Relaxed structures: Fm-3m NbN(100) on Pnma TiSi(210)

10 cells of NbN(100) on 2 of TiSi(210), with [021] along [1-20]; the film is strained by +1.3% and −1.1% in the plane and +0.2% along its normal. The learned potential PET-MAD placed the film on the substrate, for up to three pairs of terminations. DFT then relaxed up to 6 Å on each side of the interface, with the rest of the substrate held and the rest of the film rigid, and the same atoms of each slab alone.

The strained slab of Fm-3m NbN(100) alone (60 N and 60 Nb atoms), relaxed in r2SCAN+rVV10:
120
Lattice="0 9.7399 0 -9.9762 0 0 0 0 25.6" pbc="T T F"
N -4.095 0.331 7.117
N -1.127 1.333 7.119
N -8.086 2.279 7.114
N -5.117 3.28 7.113
N -2.099 4.226 7.119
N -9.107 5.228 7.118
N -6.092 6.176 7.114
N -3.123 7.177 7.116
N -0.104 8.122 7.117
N -7.111 9.124 7.114
Nb -9.137 0.353 7.454
Nb -6.062 1.31 7.452
Nb -3.155 2.302 7.454
Nb -0.073 3.256 7.454
Nb -7.141 4.248 7.453
Nb -4.066 5.205 7.453
Nb -1.159 6.198 7.454
Nb -8.056 7.154 7.453
Nb -5.148 8.145 7.453
Nb -2.068 9.1 7.454
Nb -4.192 0.449 9.418
Nb -1.028 1.217 9.42
Nb -8.183 2.397 9.417
Nb -5.018 3.165 9.417
Nb -2.197 4.345 9.42
Nb -9.009 5.113 9.419
Nb -6.188 6.293 9.416
Nb -3.022 7.061 9.419
Nb -0.202 8.241 9.419
Nb -7.013 9.009 9.416
N -8.963 0.34 9.536
N -6.232 1.326 9.535
N -2.978 2.288 9.537
N -0.247 3.273 9.537
N -6.968 4.236 9.536
N -4.238 5.222 9.536
N -0.982 6.184 9.537
N -8.228 7.17 9.536
N -4.973 8.132 9.536
N -2.243 9.117 9.537
N -4.98 3.285 11.65
N -6.229 6.17 11.65
N -6.974 9.133 11.65
N -4.235 0.323 11.651
N -0.988 1.342 11.653
N -8.223 2.277 11.65
N -2.24 4.218 11.652
N -8.968 5.24 11.652
N -2.985 7.182 11.652
N -0.243 8.118 11.652
Nb -9.023 0.219 11.758
Nb -6.176 1.446 11.758
Nb -3.039 2.159 11.758
Nb -0.188 3.401 11.757
Nb -7.026 4.116 11.758
Nb -4.181 5.34 11.758
Nb -1.044 6.058 11.757
Nb -8.169 7.295 11.758
Nb -5.033 8.008 11.758
Nb -2.184 9.24 11.757
N -9.094 0.348 13.891
Nb -4.106 0.348 13.891
N -6.101 1.322 13.891
Nb -1.113 1.322 13.891
Nb -8.096 2.296 13.891
N -3.108 2.296 13.891
Nb -5.103 3.27 13.891
N -0.115 3.27 13.891
N -7.098 4.244 13.891
Nb -2.11 4.244 13.891
Nb -9.094 5.218 13.891
N -4.106 5.218 13.891
Nb -6.101 6.192 13.891
N -1.113 6.192 13.891
N -8.096 7.166 13.891
Nb -3.108 7.166 13.891
N -5.103 8.14 13.891
Nb -0.115 8.14 13.891
Nb -7.098 9.114 13.891
N -2.11 9.114 13.891
N -4.104 0.345 16.055
N -1.111 1.319 16.055
N -8.094 2.293 16.055
N -5.102 3.267 16.055
N -2.109 4.241 16.055
N -9.092 5.215 16.055
N -6.099 6.189 16.055
N -3.106 7.163 16.055
N -0.114 8.137 16.055
N -7.097 9.111 16.055
Nb -9.091 0.345 16.243
Nb -6.098 1.319 16.243
Nb -3.105 2.293 16.243
Nb -0.112 3.267 16.243
Nb -7.096 4.241 16.243
Nb -4.103 5.215 16.243
Nb -1.11 6.189 16.243
Nb -8.093 7.163 16.243
Nb -5.1 8.137 16.243
Nb -2.107 9.111 16.243
Nb -4.096 0.346 18.164
Nb -1.103 1.32 18.164
Nb -8.087 2.294 18.164
Nb -5.094 3.268 18.164
Nb -2.101 4.242 18.164
Nb -9.085 5.216 18.164
Nb -6.092 6.19 18.164
Nb -3.099 7.164 18.164
Nb -0.106 8.138 18.164
Nb -7.089 9.112 18.164
N -9.083 0.347 18.439
N -6.09 1.321 18.439
N -3.097 2.295 18.439
N -0.104 3.269 18.439
N -7.087 4.243 18.439
N -4.095 5.217 18.439
N -1.102 6.191 18.439
N -8.085 7.165 18.439
N -5.092 8.139 18.439
N -2.099 9.113 18.439
